Relaxed surfaces of ZnSnO3 (R3c)

Miller indices refer to the conventional cell with roughly a = 5.3 Å, c = 14.1 Å. A slab's termination, or an adsorbate's site, needn't be the most stable one. Unless it was free, the lattice is the bulk crystal's, which may come from another functional.

A (01-15) slab (60 O, 20 Sn and 20 Zn atoms), relaxed in r2SCAN with the first 38 atoms held:
100
Lattice="9.3083 0 0 -2.9837 10.1089 0 0 0 26.2257" pbc="T T F"
O 4.962 3.327 10.98
O 3.47 8.382 10.98
Zn 1.996 0.589 11.213
Zn 0.504 5.644 11.213
Sn 6.514 4.67 11.427
Sn 5.022 9.724 11.427
O 0.093 1.106 11.493
O -1.399 6.161 11.493
O 4.215 0.46 11.918
O 2.724 5.515 11.918
O 7.644 3.14 12.175
O 6.152 8.195 12.175
Zn 3.667 3.83 12.408
Zn 2.175 8.884 12.408
Sn 0.368 2.856 12.622
Sn -1.124 7.91 12.622
O 2.349 2.362 12.687
O 0.857 7.416 12.687
O 6.952 0.089 13.113
O 5.46 5.143 13.113
O 0.486 4.754 13.369
O -1.006 9.808 13.369
Zn 6.829 2.016 13.603
Zn 5.337 7.07 13.603
Sn 3.53 1.042 13.817
Sn 2.038 6.096 13.817
O 4.925 2.533 13.882
O 3.434 7.587 13.882
O -0.26 1.887 14.307
O -1.752 6.941 14.307
O 3.168 4.567 14.564
O 1.676 9.621 14.564
Zn 0.683 0.202 14.797
Zn -0.809 5.256 14.797
Sn 5.2 4.282 15.011
Sn 3.709 9.337 15.011
O 7.182 3.788 15.076
O 5.69 8.843 15.076
O 4.778 9.871 7.043
O 6.103 4.83 7.084
O 2.767 2.867 7.264
Zn 3.451 1.117 7.749
Zn 4.608 3.838 7.83
O 0.434 4.743 7.773
O -0.953 9.717 7.808
Zn 1.885 5.984 7.906
Sn 0.082 0.038 8.004
Sn 7.767 5.082 7.999
Zn 3.413 9.162 8.136
O 3.288 7.241 8.21
O 5.169 2.041 8.305
O -1.384 7.033 8.522
O 0.122 1.938 8.58
O 1.575 9.646 8.777
Sn 1.694 3.215 8.932
O 3.058 4.76 9.079
Sn 0.088 8.345 9.066
O 5.856 9.135 9.622
O 7.403 4.107 9.668
O 2.813 1.67 9.834
O 1.21 6.809 9.806
Zn 8.152 2.368 10.025
Zn 6.641 7.42 10.033
Sn 4.906 1.487 10.191
Sn 3.403 6.516 10.171
O 6.857 0.94 10.354
O 5.359 6.046 10.364
O 0.717 3.712 10.722
O -0.842 8.796 10.769
O 2.389 1.527 15.48
Zn 2.121 3.44 15.612
O 1.008 6.485 15.577
Zn 0.673 8.359 15.668
O 5.283 6.129 15.809
O 6.886 1.002 15.92
Sn 6.848 7.499 16.246
Sn 8.344 2.495 16.273
O 0.488 3.912 16.408
O -1.002 9.068 16.419
O 4.479 3.222 16.628
O 3.012 8.31 16.641
O -1.328 5.994 16.868
O 0.196 0.93 17.237
Zn 4.128 6.751 17.257
Sn 2.24 0.824 17.36
Zn 5.683 1.706 17.353
Sn 0.568 5.717 17.646
O 4.192 0.417 17.7
O 2.707 5.473 17.828
O 5.666 7.933 17.821
O 7.202 2.763 17.874
Zn 5.271 9.781 18.065
Sn 3.782 3.885 18.399
Sn 2.207 8.921 18.374
O 2.437 2.445 18.533
O 0.811 7.618 18.451
Zn 7.217 4.518 18.753
O 3.648 10.013 19.024
O 5.328 4.701 19.186
O -0.302 4.899 19.177
